Relaxed structures: P-3m1 Ge2Sb2Te5(0001) on Fm-3m MgO(100)

5 cells of Ge2Sb2Te5(0001) on 9 of MgO(100), with [11-20] along [001]; the film is strained by +2.5% and −1.4% in the plane and −0.3% along its normal. The learned potential PET-MAD placed the film on the substrate, for up to three pairs of terminations. DFT then relaxed up to 6 Å on each side of the interface, with the rest of the substrate held and the rest of the film rigid, and the same atoms of each slab alone.

The interface (20 Ge, 81 Mg, 81 O, 20 Sb and 50 Te atoms), relaxed in r2SCAN+rVV10:
252
Lattice="2.9591 2.9591 0 -14.7953 11.8363 0 0 0 64.8" pbc="T T F"
O -1.482 1.479 6.713
O 1.477 1.479 6.713
Mg -2.962 2.959 6.729
Mg -0.003 2.959 6.729
Mg 2.956 2.959 6.729
O -4.441 4.438 6.713
O -1.482 4.438 6.713
Mg -5.921 5.918 6.729
Mg -2.962 5.918 6.729
O -7.4 7.398 6.713
O -4.441 7.397 6.713
Mg -8.88 8.877 6.729
Mg -5.921 8.877 6.729
O -10.359 10.357 6.713
O -7.4 10.357 6.713
Mg -11.839 11.836 6.729
Mg -8.88 11.836 6.729
O -10.359 13.316 6.713
Mg -1.482 1.479 8.818
Mg 1.477 1.479 8.818
O -2.962 2.958 8.836
O -0.003 2.958 8.836
O 2.956 2.958 8.836
Mg -4.441 4.439 8.818
Mg -1.482 4.439 8.818
O -5.921 5.918 8.836
O -2.962 5.918 8.836
Mg -7.4 7.397 8.818
Mg -4.441 7.397 8.818
O -8.88 8.877 8.836
O -5.921 8.877 8.836
Mg -10.359 10.357 8.818
Mg -7.4 10.357 8.818
O -11.839 11.836 8.836
O -8.88 11.836 8.836
Mg -10.359 13.316 8.818
O -1.481 1.479 10.93
O 1.478 1.479 10.93
Mg -2.961 2.959 10.912
Mg -0.002 2.959 10.912
Mg 2.957 2.959 10.912
O -4.44 4.438 10.93
O -1.481 4.438 10.93
Mg -5.92 5.918 10.912
Mg -2.961 5.918 10.912
O -7.399 7.397 10.93
O -4.44 7.397 10.93
Mg -8.879 8.877 10.912
Mg -5.92 8.877 10.912
O -10.358 10.356 10.93
O -7.399 10.356 10.93
Mg -11.838 11.836 10.912
Mg -8.879 11.836 10.912
O -10.358 13.315 10.93
O 0 0 13.012
Mg -1.479 1.48 13.012
Mg 1.48 1.479 13.012
O -2.959 2.959 13.012
O 0 2.959 13.012
Mg -4.439 4.439 13.012
Mg -1.479 4.439 13.012
O -5.918 5.918 13.012
O -2.959 5.918 13.012
Mg -7.398 7.398 13.012
Mg -4.439 7.398 13.012
O -8.877 8.877 13.012
O -5.918 8.877 13.012
Mg -10.357 10.357 13.012
Mg -7.398 10.357 13.012
O -11.836 11.836 13.012
O -8.877 11.836 13.012
Mg -10.357 13.316 13.012
Mg 0 0 15.104
O -1.479 1.48 15.104
O 1.48 1.479 15.104
Mg -2.959 2.959 15.104
Mg 0 2.959 15.104
O -4.439 4.439 15.104
O -1.479 4.439 15.104
Mg -5.918 5.918 15.104
Mg -2.959 5.918 15.104
O -7.398 7.398 15.104
O -4.439 7.398 15.104
Mg -8.877 8.877 15.104
Mg -5.918 8.877 15.104
O -10.357 10.357 15.104
O -7.398 10.357 15.104
Mg -11.836 11.836 15.104
Mg -8.877 11.836 15.104
O -10.357 13.316 15.104
O 0 0 17.197
Mg -1.479 1.48 17.197
Mg 1.48 1.479 17.197
O -2.959 2.959 17.197
O 0 2.959 17.197
Mg -4.439 4.439 17.197
Mg -1.479 4.439 17.197
O -5.918 5.918 17.197
O -2.959 5.918 17.197
Mg -7.398 7.398 17.197
Mg -4.439 7.398 17.197
O -8.877 8.877 17.197
O -5.918 8.877 17.197
Mg -10.357 10.357 17.197
Mg -7.398 10.357 17.197
O -11.836 11.836 17.197
O -8.877 11.836 17.197
Mg -10.357 13.316 17.197
Mg 0 0.001 19.298
O -1.48 1.48 19.297
O 1.48 1.48 19.297
Mg -2.959 2.959 19.299
Mg 0 2.959 19.298
O -4.439 4.439 19.297
O -1.48 4.438 19.297
Mg -5.918 5.918 19.299
Mg -2.959 5.918 19.298
O -7.397 7.398 19.297
O -4.438 7.398 19.297
Mg -8.877 8.877 19.299
Mg -5.918 8.877 19.298
O -10.357 10.356 19.297
O -7.398 10.357 19.297
Mg -11.836 11.836 19.298
Mg -8.877 11.836 19.298
O -10.356 13.316 19.297
O 0.001 0.002 21.396
Mg -1.48 1.48 21.403
Mg 1.481 1.48 21.402
O -2.96 2.958 21.396
O 0 2.958 21.396
Mg -4.438 4.439 21.404
Mg -1.48 4.438 21.402
O -5.916 5.919 21.396
O -2.959 5.918 21.396
Mg -7.397 7.398 21.403
Mg -4.438 7.399 21.401
O -8.877 8.876 21.396
O -5.918 8.878 21.396
Mg -10.356 10.355 21.403
Mg -7.399 10.356 21.402
O -11.835 11.836 21.396
O -8.878 11.836 21.396
Mg -10.356 13.317 21.403
Mg 0.001 0.001 23.491
O -1.481 1.479 23.522
Mg -2.96 2.959 23.494
Mg 0 2.959 23.486
O -4.438 4.439 23.522
O -1.484 4.434 23.511
Mg -5.917 5.919 23.494
Mg -2.959 5.918 23.485
O -7.395 7.398 23.52
O -4.435 7.403 23.511
Mg -8.877 8.876 23.493
Mg -5.918 8.877 23.486
O -10.357 10.352 23.517
O -7.403 10.354 23.515
Mg -11.835 11.837 23.489
Mg -8.877 11.836 23.489
O -13.31 13.319 23.512
O -10.355 13.32 23.518
Te 0.363 1.135 26.759
Te -0.802 5.293 26.757
Te -4.979 6.447 26.752
Te -9.09 7.672 26.752
Te -10.298 11.785 26.756
Sb -1.379 2.836 28.463
Sb -2.512 7.033 28.459
Sb -6.71 8.163 28.457
Sb -10.818 9.382 28.461
Sb -12.003 13.521 28.465
Te 1.014 3.467 30.463
Te -3.15 4.63 30.46
Te -7.269 5.838 30.458
Te -8.469 9.962 30.461
Te -12.608 11.15 30.463
Ge 0.475 1.027 32.134
Ge -0.709 5.169 32.134
Ge -4.852 6.353 32.134
Ge -8.994 7.537 32.134
Ge -10.178 11.679 32.134
Te -1.318 2.823 33.848
Te -2.501 6.965 33.848
Te -6.644 8.149 33.848
Te -10.787 9.333 33.848
Te -11.97 13.475 33.848
Ge 1.067 3.392 35.561
Ge -3.076 4.576 35.561
Ge -4.26 8.719 35.561
Ge -8.402 9.902 35.561
Ge -12.545 11.086 35.561
Te 0.469 1.034 37.215
Te -0.714 5.177 37.215
Te -4.857 6.361 37.215
Te -9 7.544 37.215
Te -10.183 11.687 37.215
Sb -1.285 2.789 39.236
Sb -2.469 6.932 39.236
Sb -6.611 8.115 39.236
Sb -10.754 9.299 39.236
Sb -11.938 13.442 39.236
Te 1.084 3.38 40.928
Te -3.058 4.563 40.928
Te -4.242 8.706 40.928
Te -8.385 9.889 40.928
Te -12.527 11.073 40.928
Te 0.432 1.073 44.039
Te -0.752 5.216 44.039
Te -4.894 6.4 44.039
Te -9.037 7.583 44.039
Te -10.221 11.726 44.039
Sb -1.327 2.83 45.731
Sb -2.511 6.972 45.731
Sb -6.653 8.156 45.731
Sb -10.796 9.34 45.731
Sb -11.98 13.482 45.731
Te 1.043 3.422 47.753
Te -3.1 4.605 47.753
Te -4.284 8.748 47.753
Te -8.427 9.932 47.753
Te -12.569 11.115 47.753
Ge 0.475 1.027 49.407
Ge -0.709 5.169 49.407
Ge -4.852 6.353 49.407
Ge -8.994 7.537 49.407
Ge -10.178 11.679 49.407
Te -1.318 2.823 51.121
Te -2.501 6.965 51.121
Te -6.644 8.149 51.121
Te -10.787 9.333 51.121
Te -11.97 13.475 51.121
Ge 1.067 3.392 52.834
Ge -3.076 4.576 52.834
Ge -4.26 8.719 52.834
Ge -8.402 9.902 52.834
Ge -12.545 11.086 52.834
Te 0.488 1.019 54.484
Te -0.695 5.161 54.484
Te -4.838 6.345 54.484
Te -8.981 7.529 54.484
Te -10.164 11.671 54.484
Sb -1.241 2.754 56.489
Sb -2.425 6.896 56.489
Sb -6.567 8.08 56.489
Sb -10.71 9.264 56.489
Sb -11.894 13.406 56.489
Te 1.134 3.336 58.181
Te -3.009 4.52 58.181
Te -4.193 8.662 58.181
Te -8.335 9.846 58.181
Te -12.478 11.03 58.181

The strained slab of P-3m1 Ge2Sb2Te5(0001) alone (20 Ge, 20 Sb and 50 Te atoms), relaxed in r2SCAN+rVV10:
90
Lattice="2.9591 2.9591 0 -14.7953 11.8363 0 0 0 44.8" pbc="T T F"
Te 0.375 1.13 6.701
Te -0.806 5.272 6.706
Te -4.949 6.455 6.706
Te -9.093 7.641 6.707
Te -10.279 11.785 6.703
Sb -1.365 2.874 8.396
Sb -2.551 7.016 8.394
Sb -6.691 8.2 8.395
Sb -10.838 9.387 8.394
Sb -12.021 13.529 8.395
Te 1.017 3.45 10.403
Te -3.127 4.635 10.401
Te -7.269 5.818 10.4
Te -8.454 9.962 10.399
Te -12.596 11.145 10.401
Ge 0.476 1.028 12.051
Ge -0.707 5.171 12.051
Ge -4.85 6.355 12.051
Ge -8.993 7.538 12.051
Ge -10.176 11.681 12.051
Te -1.316 2.824 13.766
Te -2.499 6.967 13.766
Te -6.642 8.151 13.766
Te -10.785 9.334 13.766
Te -11.969 13.477 13.766
Ge 1.068 3.394 15.478
Ge -3.074 4.578 15.478
Ge -4.258 8.72 15.478
Ge -8.401 9.904 15.478
Ge -12.543 11.088 15.478
Te 0.471 1.036 17.132
Te -0.713 5.179 17.132
Te -4.855 6.362 17.132
Te -8.998 7.546 17.132
Te -10.181 11.689 17.132
Sb -1.283 2.791 19.154
Sb -2.467 6.933 19.154
Sb -6.61 8.117 19.154
Sb -10.752 9.301 19.154
Sb -11.936 13.443 19.154
Te 1.086 3.381 20.845
Te -3.057 4.565 20.845
Te -4.24 8.708 20.845
Te -8.383 9.891 20.845
Te -12.526 11.075 20.845
Te 0.433 1.075 23.956
Te -0.75 5.218 23.956
Te -4.893 6.401 23.956
Te -9.036 7.585 23.956
Te -10.219 11.728 23.956
Sb -1.325 2.831 25.649
Sb -2.509 6.974 25.649
Sb -6.652 8.158 25.649
Sb -10.794 9.341 25.649
Sb -11.978 13.484 25.649
Te 1.044 3.423 27.671
Te -3.098 4.607 27.671
Te -4.282 8.75 27.671
Te -8.425 9.933 27.671
Te -12.567 11.117 27.671
Ge 0.476 1.028 29.325
Ge -0.707 5.171 29.325
Ge -4.85 6.355 29.325
Ge -8.993 7.538 29.325
Ge -10.176 11.681 29.325
Te -1.316 2.824 31.039
Te -2.499 6.967 31.039
Te -6.642 8.151 31.039
Te -10.785 9.334 31.039
Te -11.969 13.477 31.039
Ge 1.068 3.394 32.752
Ge -3.074 4.578 32.752
Ge -4.258 8.72 32.752
Ge -8.401 9.904 32.752
Ge -12.543 11.088 32.752
Te 0.49 1.02 34.402
Te -0.694 5.163 34.402
Te -4.836 6.347 34.402
Te -8.979 7.53 34.402
Te -10.163 11.673 34.402
Sb -1.24 2.755 36.407
Sb -2.423 6.898 36.407
Sb -6.566 8.082 36.407
Sb -10.708 9.265 36.407
Sb -11.892 13.408 36.407
Te 1.135 3.338 38.099
Te -3.007 4.521 38.099
Te -4.191 8.664 38.099
Te -8.334 9.848 38.099
Te -12.476 11.031 38.099
